Relaxed structures: Cmcm ZrGe2(010) on P-4m2 InGaSb2(100) [zincblende (110)]

6 cells of ZrGe2(010) on 3 of InGaSb2(100), with [100] along [011]; the film is strained by +2.2% and −3.1% in the plane and +0.5% along its normal. The learned potential PET-MAD placed the film on the substrate, for up to three pairs of terminations. DFT then relaxed up to 6 Å on each side of the interface, with the rest of the substrate held and the rest of the film rigid, and the same atoms of each slab alone.

The interface (15 Ga, 48 Ge, 15 In, 30 Sb and 24 Zr atoms), relaxed in r2SCAN+rVV10:
132
Lattice="4.4447 6.3882 0 -8.8893 6.3882 0 0 0 50.4" pbc="T T F"
Sb -2.229 4.46 7.348
Sb 2.215 4.46 7.348
Sb -2.229 10.848 7.348
In -4.452 5.939 8.099
In -0.007 5.939 8.099
In -4.452 12.327 8.099
Ga -2.217 3.246 9.731
Ga 2.228 3.246 9.731
Ga -2.217 9.634 9.731
Sb 0.003 1.752 9.791
Sb -4.441 8.14 9.791
Sb 0.003 8.14 9.791
In 0 0 12.008
Sb -2.222 4.681 12.008
Sb 2.222 4.681 12.008
In -4.445 6.388 12.008
In 0 6.388 12.008
Sb -2.222 11.069 12.008
Sb 0 1.708 14.23
Ga -2.222 3.194 14.23
Ga 2.222 3.194 14.23
Sb -4.445 8.096 14.23
Sb 0 8.096 14.23
Ga -2.222 9.582 14.23
In 0 0 16.453
Sb -2.222 4.681 16.453
Sb 2.222 4.681 16.453
In -4.445 6.388 16.453
In 0 6.388 16.453
Sb -2.222 11.069 16.453
Sb 0 1.708 18.675
Ga -2.222 3.194 18.675
Ga 2.222 3.194 18.675
Sb -4.445 8.096 18.675
Sb 0 8.096 18.675
Ga -2.222 9.582 18.675
In 0 0 20.897
Sb -2.222 4.681 20.897
Sb 2.222 4.681 20.897
In -4.445 6.388 20.897
In 0 6.388 20.897
Sb -2.222 11.069 20.897
Sb 0.041 1.736 23.106
Ga -2.223 3.119 23.092
Ga 2.241 3.249 23.12
Sb -4.465 8.108 23.091
Sb -0.046 8.084 23.144
Ga -2.263 9.597 23.121
In -4.387 6.271 25.178
Sb 2.315 4.745 25.316
In -0.009 6.266 25.288
In -8.793 6.448 25.336
Sb -2.218 4.548 25.36
Sb -2.196 11.035 25.352
Sb -4.342 7.853 27.44
Ga -6.263 9.65 27.514
Sb 0.329 1.777 27.684
Sb 0.011 7.774 27.719
Ga -2.809 10 27.766
Ga -2.831 3.842 27.852
Ge -4.078 5.343 29.353
Ge -4.8 10.608 29.437
Ge -1.043 3.137 29.509
Ge 1.292 6.319 29.578
Ge -1.737 8.48 29.616
Ge -6.933 7.354 29.749
Zr -1.341 5.826 30.346
Zr -0.612 0.51 30.426
Zr -3.593 2.581 30.435
Zr 1.574 3.664 30.41
Zr -4.35 7.875 30.425
Zr -2.178 11.078 30.369
Ge -2.485 4.207 32.53
Ge -2.13 1.539 32.609
Ge 0.469 2.073 32.575
Ge -5.082 3.675 32.582
Ge 0.084 4.738 32.59
Ge 2.677 5.264 32.552
Ge -5.466 6.32 32.56
Ge -2.853 6.84 32.583
Ge -0.275 7.392 32.558
Ge -5.831 9.004 32.6
Ge -3.238 9.512 32.552
Ge -3.619 12.177 32.597
Zr -1.017 3.136 34.785
Zr -3.98 5.265 34.785
Zr 1.205 6.33 34.785
Zr -6.943 7.395 34.785
Zr -1.758 8.46 34.785
Zr -4.721 10.589 34.785
Ge -0.647 0.473 35.513
Ge -3.61 2.603 35.513
Ge 1.575 3.668 35.513
Ge -6.573 4.732 35.513
Ge -1.388 5.797 35.513
Ge -4.351 7.926 35.513
Ge -2.127 1.542 37.282
Ge -5.09 3.671 37.282
Ge 0.096 4.736 37.282
Ge -8.053 5.8 37.282
Ge -2.867 6.865 37.282
Ge -5.83 8.995 37.282
Zr 0.467 2.074 38.012
Zr -2.496 4.203 38.012
Zr 2.689 5.268 38.012
Zr -5.459 6.333 38.012
Zr -0.274 7.397 38.012
Zr -3.237 9.527 38.012
Ge -0.643 0.476 40.178
Ge -3.606 2.606 40.178
Ge -1.014 3.137 40.238
Ge 1.579 3.671 40.178
Ge -6.569 4.735 40.178
Ge -3.978 5.266 40.238
Ge -1.384 5.8 40.178
Ge 1.208 6.331 40.238
Ge -6.941 7.396 40.238
Ge -4.347 7.929 40.178
Ge -1.755 8.46 40.238
Ge -4.718 10.59 40.238
Zr -2.131 1.539 42.362
Zr -5.094 3.668 42.362
Zr 0.092 4.733 42.362
Zr -8.057 5.798 42.362
Zr -2.872 6.862 42.362
Zr -5.835 8.992 42.362
Ge 0.463 2.072 43.085
Ge -2.5 4.201 43.085
Ge 2.686 5.266 43.085
Ge -5.463 6.331 43.085
Ge -0.277 7.395 43.085
Ge -3.24 9.525 43.085

The strained slab of Cmcm ZrGe2(010) alone (48 Ge and 24 Zr atoms), relaxed in r2SCAN+rVV10:
72
Lattice="4.4447 6.3882 0 -8.8893 6.3882 0 0 0 26.88" pbc="T T F"
Ge -1.007 3.135 6.869
Ge -3.974 5.268 6.885
Ge 1.216 6.329 6.886
Ge -6.928 7.39 6.885
Ge -1.743 8.456 6.871
Ge -4.715 10.591 6.872
Zr -0.634 0.476 7.519
Zr -3.598 2.605 7.519
Zr 1.585 3.666 7.519
Zr -6.567 4.726 7.518
Zr -1.378 5.795 7.519
Zr -4.335 7.933 7.518
Ge -2.117 1.538 9.716
Ge 0.476 2.071 9.687
Ge -5.08 3.669 9.716
Ge -2.487 4.201 9.687
Ge 0.106 4.734 9.716
Ge 2.698 5.266 9.687
Ge -8.042 5.798 9.716
Ge -5.45 6.33 9.687
Ge -2.858 6.862 9.716
Ge -0.264 7.395 9.687
Ge -5.82 8.991 9.716
Ge -3.228 9.524 9.687
Zr -1.006 3.135 11.897
Zr -3.969 5.265 11.897
Zr 1.216 6.33 11.897
Zr -6.933 7.394 11.897
Zr -1.747 8.459 11.897
Zr -4.71 10.588 11.897
Ge -0.636 0.473 12.626
Ge -3.599 2.602 12.626
Ge 1.586 3.667 12.626
Ge -6.562 4.732 12.626
Ge -1.377 5.796 12.626
Ge -4.34 7.926 12.626
Ge -2.116 1.541 14.395
Ge -5.079 3.671 14.395
Ge 0.107 4.735 14.395
Ge -8.042 5.8 14.395
Ge -2.856 6.865 14.395
Ge -5.819 8.994 14.395
Zr 0.478 2.074 15.125
Zr -2.485 4.203 15.125
Zr 2.7 5.268 15.125
Zr -5.448 6.332 15.125
Zr -0.263 7.397 15.125
Zr -3.226 9.526 15.125
Ge -0.632 0.476 17.29
Ge -3.595 2.605 17.29
Ge 1.59 3.67 17.29
Ge -6.558 4.735 17.29
Ge -1.373 5.799 17.29
Ge -4.336 7.929 17.29
Ge -1.004 3.137 17.351
Ge -3.967 5.266 17.351
Ge 1.219 6.331 17.351
Ge -6.93 7.395 17.351
Ge -1.744 8.46 17.351
Ge -4.707 10.589 17.351
Zr -2.12 1.538 19.475
Zr -5.083 3.668 19.475
Zr 0.102 4.732 19.475
Zr -8.046 5.797 19.475
Zr -2.861 6.862 19.475
Zr -5.824 8.991 19.475
Ge 0.474 2.071 20.198
Ge -2.489 4.201 20.198
Ge 2.697 5.266 20.198
Ge -5.452 6.33 20.198
Ge -0.266 7.395 20.198
Ge -3.229 9.524 20.198

The interface (15 Ga, 48 Ge, 15 In, 30 Sb and 24 Zr atoms), relaxed in r2SCAN+rVV10:
132
Lattice="4.4447 6.3882 0 -8.8893 6.3882 0 0 0 50.4" pbc="T T F"
Sb -0.003 1.559 7.225
Sb -4.447 7.947 7.225
Sb -0.003 7.947 7.225
Ga -2.225 2.757 8.086
Ga -6.67 9.146 8.086
Ga -2.225 9.146 8.086
In 0.003 0.08 9.658
In -4.442 6.468 9.658
In 0.003 6.468 9.658
Sb -2.223 4.736 9.818
Sb 2.222 4.736 9.818
Sb -2.223 11.124 9.818
Sb 0 1.708 11.986
Ga -2.222 3.194 11.986
Ga 2.222 3.194 11.986
Sb -4.445 8.096 11.986
Sb 0 8.096 11.986
Ga -2.222 9.582 11.986
In 0 0 14.208
Sb -2.222 4.681 14.208
Sb 2.222 4.681 14.208
In -4.445 6.388 14.208
In 0 6.388 14.208
Sb -2.222 11.069 14.208
Sb 0 1.708 16.431
Ga -2.222 3.194 16.431
Ga 2.222 3.194 16.431
Sb -4.445 8.096 16.431
Sb 0 8.096 16.431
Ga -2.222 9.582 16.431
In 0 0 18.653
Sb -2.222 4.681 18.653
Sb 2.222 4.681 18.653
In -4.445 6.388 18.653
In 0 6.388 18.653
Sb -2.222 11.069 18.653
Sb 0 1.708 20.875
Ga -2.222 3.194 20.875
Ga 2.222 3.194 20.875
Sb -4.445 8.096 20.875
Sb 0 8.096 20.875
Ga -2.222 9.582 20.875
In -4.438 12.697 23.046
Sb -2.221 4.681 23.068
Sb 2.186 4.659 23.111
In -4.412 6.434 23.127
In -0.021 6.396 23.108
Sb -2.177 11.092 23.068
Ga -2.16 3.13 25.214
Sb 0.002 1.58 25.303
Sb 0.017 8.145 25.291
Ga -6.673 9.469 25.276
Ga -2.191 9.669 25.311
Sb -4.388 8.142 25.364
Sb -2.042 4.484 27.434
In -4.117 6.393 27.549
Sb -6.424 4.632 27.725
In -0.387 6.8 27.716
Sb 2.193 4.187 27.79
In 3.908 6.745 27.756
Ge -1.827 1.894 29.527
Ge -7.621 6.079 29.691
Ge -2.499 7.173 29.697
Ge -5.323 9.271 29.693
Ge -4.661 3.93 29.809
Ge 0.537 5.04 29.758
Zr 0.938 2.39 30.451
Zr -2.081 4.442 30.512
Zr 3.134 5.545 30.542
Zr 0.117 7.653 30.53
Zr -2.775 9.854 30.543
Zr -5.028 6.633 30.562
Ge -0.211 0.766 32.648
Ge -3.188 2.885 32.684
Ge -0.583 3.406 32.694
Ge 1.998 3.954 32.677
Ge -6.146 5.021 32.701
Ge -3.549 5.558 32.724
Ge -0.963 6.065 32.679
Ge 1.643 6.617 32.714
Ge -6.533 7.695 32.72
Ge -3.934 8.216 32.685
Ge -1.34 8.746 32.73
Ge -4.3 10.881 32.725
Zr -1.702 1.827 34.91
Zr -4.666 3.956 34.91
Zr 0.52 5.021 34.91
Zr -7.629 6.085 34.91
Zr -2.443 7.15 34.91
Zr -5.406 9.28 34.91
Ge 0.89 2.358 35.639
Ge -2.073 4.487 35.639
Ge 3.112 5.552 35.639
Ge -5.036 6.617 35.639
Ge 0.149 7.682 35.639
Ge -2.814 9.811 35.639
Ge -0.589 3.426 37.408
Ge -3.552 5.556 37.408
Ge 1.633 6.62 37.408
Ge -6.516 7.685 37.408
Ge -1.33 8.75 37.408
Ge -4.293 10.879 37.408
Zr -0.218 0.765 38.137
Zr -3.181 2.894 38.137
Zr 2.004 3.959 38.137
Zr -6.145 5.023 38.137
Zr -0.959 6.088 38.137
Zr -3.922 8.217 38.137
Ge 0.894 2.361 40.303
Ge -2.069 4.49 40.303
Ge 3.116 5.555 40.303
Ge -5.032 6.62 40.303
Ge 0.153 7.685 40.303
Ge -2.81 9.814 40.303
Ge -1.7 1.828 40.363
Ge -4.663 3.957 40.363
Ge 0.523 5.022 40.363
Ge -7.626 6.086 40.363
Ge -2.441 7.151 40.363
Ge -5.404 9.28 40.363
Zr -0.594 3.424 42.487
Zr -3.557 5.553 42.487
Zr 1.629 6.618 42.487
Zr -6.52 7.682 42.487
Zr -1.335 8.747 42.487
Zr -4.298 10.876 42.487
Ge -0.222 0.762 43.21
Ge -3.185 2.892 43.21
Ge 2.001 3.957 43.21
Ge -6.148 5.021 43.21
Ge -0.963 6.086 43.21
Ge -3.926 8.215 43.21

The interface (15 Ga, 48 Ge, 15 In, 30 Sb and 24 Zr atoms), relaxed in r2SCAN+rVV10:
132
Lattice="4.4447 6.3882 0 -8.8893 6.3882 0 0 0 50.4" pbc="T T F"
Sb -2.229 4.46 7.439
Sb 2.215 4.46 7.439
Sb -2.229 10.848 7.439
In -4.452 5.939 8.19
In -0.007 5.939 8.19
In -4.452 12.327 8.19
Ga -2.217 3.246 9.822
Ga 2.228 3.246 9.822
Ga -2.217 9.634 9.822
Sb 0.003 1.752 9.882
Sb -4.441 8.14 9.882
Sb 0.003 8.14 9.882
In 0 0 12.099
Sb -2.222 4.681 12.099
Sb 2.222 4.681 12.099
In -4.445 6.388 12.099
In 0 6.388 12.099
Sb -2.222 11.069 12.099
Sb 0 1.708 14.322
Ga -2.222 3.194 14.322
Ga 2.222 3.194 14.322
Sb -4.445 8.096 14.322
Sb 0 8.096 14.322
Ga -2.222 9.582 14.322
In 0 0 16.544
Sb -2.222 4.681 16.544
Sb 2.222 4.681 16.544
In -4.445 6.388 16.544
In 0 6.388 16.544
Sb -2.222 11.069 16.544
Sb 0 1.708 18.766
Ga -2.222 3.194 18.766
Ga 2.222 3.194 18.766
Sb -4.445 8.096 18.766
Sb 0 8.096 18.766
Ga -2.222 9.582 18.766
In 0 0 20.989
Sb -2.222 4.681 20.989
Sb 2.222 4.681 20.989
In -4.445 6.388 20.989
In 0 6.388 20.989
Sb -2.222 11.069 20.989
Sb 0.026 1.707 23.214
Ga -2.173 3.2 23.175
Sb -4.454 8.058 23.229
Sb 0.056 8.091 23.245
Ga -2.215 9.515 23.159
Ga -6.651 9.588 23.194
Sb -2.086 4.715 25.344
In -4.454 6.206 25.346
Sb 2.211 4.709 25.411
In -8.829 6.388 25.441
Sb -2.255 10.951 25.383
In 0.011 6.559 25.619
Ga -6.443 9.446 27.438
Sb -4.294 7.737 27.673
Sb 0.2 8.468 27.749
Ga -2.01 3.608 27.791
Ga -2.505 9.79 27.767
Sb 0.106 1.318 28.003
Ge 2.108 4.693 29.431
Zr -6.42 8.408 30.012
Zr -0.433 4.051 30.076
Zr -3.465 6.314 30.132
Zr 1.765 7.309 30.079
Zr -4.191 11.635 30.083
Zr -1.225 9.442 30.203
Ge -0.845 6.735 30.475
Ge -3.059 3.63 30.576
Ge -6.042 5.736 30.618
Ge -3.833 8.96 30.688
Ge -0.111 1.458 30.917
Ge 0.712 5.66 32.218
Ge -5.454 10.119 32.205
Ge -2.319 7.832 32.4
Ge -1.641 2.573 32.537
Ge -4.559 4.68 32.495
Ge -7.478 6.768 32.549
Zr 0.978 3.06 33.237
Zr -1.931 5.225 33.197
Zr 3.213 6.292 33.228
Zr -4.916 7.395 33.2
Zr 0.243 8.351 33.211
Zr -2.754 10.483 33.199
Ge -0.117 1.481 35.386
Ge -3.08 3.61 35.386
Ge -0.489 4.141 35.418
Ge 2.105 4.675 35.386
Ge -6.043 5.74 35.386
Ge -3.452 6.27 35.418
Ge -0.858 6.805 35.386
Ge 1.733 7.335 35.418
Ge -6.415 8.399 35.418
Ge -3.821 8.934 35.386
Ge -1.23 9.464 35.418
Ge -4.193 11.594 35.418
Zr -1.602 2.544 37.589
Zr -4.565 4.674 37.589
Zr 0.62 5.738 37.589
Zr -7.528 6.803 37.589
Zr -2.343 7.868 37.589
Zr -5.306 9.997 37.589
Ge 0.991 3.076 38.318
Ge -1.972 5.205 38.318
Ge 3.213 6.27 38.318
Ge -4.936 7.335 38.318
Ge 0.25 8.399 38.318
Ge -2.713 10.529 38.318
Ge -0.491 4.138 40.175
Ge -3.455 6.268 40.175
Ge 1.731 7.333 40.175
Ge -6.418 8.397 40.175
Ge -1.232 9.462 40.175
Ge -4.195 11.591 40.175
Zr -0.12 1.477 40.675
Zr -3.083 3.607 40.675
Zr 2.102 4.672 40.675
Zr -6.046 5.736 40.675
Zr -0.861 6.801 40.675
Zr -3.824 8.93 40.675
Ge 0.997 3.078 42.945
Ge -1.966 5.207 42.945
Ge 3.219 6.272 42.945
Ge -4.929 7.337 42.945
Ge 0.256 8.401 42.945
Ge -2.707 10.531 42.945
Ge -1.599 2.549 43.015
Ge -4.562 4.678 43.015
Ge 0.624 5.743 43.015
Ge -7.525 6.808 43.015
Ge -2.34 7.872 43.015
Ge -5.303 10.002 43.015

The strained slab of Cmcm ZrGe2(010) alone (48 Ge and 24 Zr atoms), relaxed in r2SCAN+rVV10:
72
Lattice="4.4447 6.3882 0 -8.8893 6.3882 0 0 0 25.92" pbc="T T F"
Ge -0.085 1.469 6.519
Ge -3.048 3.598 6.519
Ge 2.137 4.663 6.519
Ge -6.011 5.728 6.519
Ge -0.826 6.793 6.519
Ge -3.789 8.922 6.519
Zr -0.456 4.131 6.606
Zr -3.419 6.26 6.606
Zr 1.767 7.325 6.606
Zr -6.382 8.39 6.606
Zr -1.196 9.454 6.606
Zr -4.16 11.584 6.606
Ge -1.567 2.535 8.665
Ge -4.53 4.664 8.665
Ge 0.655 5.729 8.665
Ge -7.493 6.794 8.665
Ge -2.308 7.858 8.665
Ge -5.271 9.988 8.665
Zr 1.026 3.068 9.524
Zr -1.937 5.197 9.524
Zr 3.248 6.262 9.524
Zr -4.9 7.327 9.524
Zr 0.285 8.391 9.524
Zr -2.678 10.521 9.524
Ge -0.084 1.471 11.682
Ge -3.047 3.601 11.682
Ge -0.456 4.131 11.715
Ge 2.138 4.665 11.682
Ge -6.01 5.73 11.682
Ge -3.419 6.26 11.715
Ge -0.825 6.795 11.682
Ge 1.766 7.325 11.715
Ge -6.382 8.39 11.715
Ge -3.788 8.924 11.682
Ge -1.197 9.454 11.715
Ge -4.16 11.584 11.715
Zr -1.569 2.535 13.886
Zr -4.532 4.664 13.886
Zr 0.653 5.729 13.886
Zr -7.495 6.793 13.886
Zr -2.31 7.858 13.886
Zr -5.273 9.988 13.886
Ge 1.024 3.066 14.614
Ge -1.939 5.196 14.614
Ge 3.246 6.26 14.614
Ge -4.903 7.325 14.614
Ge 0.283 8.39 14.614
Ge -2.68 10.519 14.614
Ge -0.458 4.129 16.471
Ge -3.421 6.258 16.471
Ge 1.764 7.323 16.471
Ge -6.385 8.388 16.471
Ge -1.199 9.452 16.471
Ge -4.162 11.582 16.471
Zr -0.087 1.468 16.972
Zr -3.05 3.597 16.972
Zr 2.135 4.662 16.972
Zr -6.013 5.727 16.972
Zr -0.828 6.791 16.972
Zr -3.791 8.921 16.972
Ge 1.03 3.068 19.242
Ge -1.933 5.198 19.242
Ge 3.252 6.262 19.242
Ge -4.896 7.327 19.242
Ge 0.289 8.392 19.242
Ge -2.674 10.521 19.242
Ge -1.566 2.539 19.311
Ge -4.529 4.668 19.311
Ge 0.657 5.733 19.311
Ge -7.492 6.798 19.311
Ge -2.307 7.863 19.311
Ge -5.27 9.992 19.311
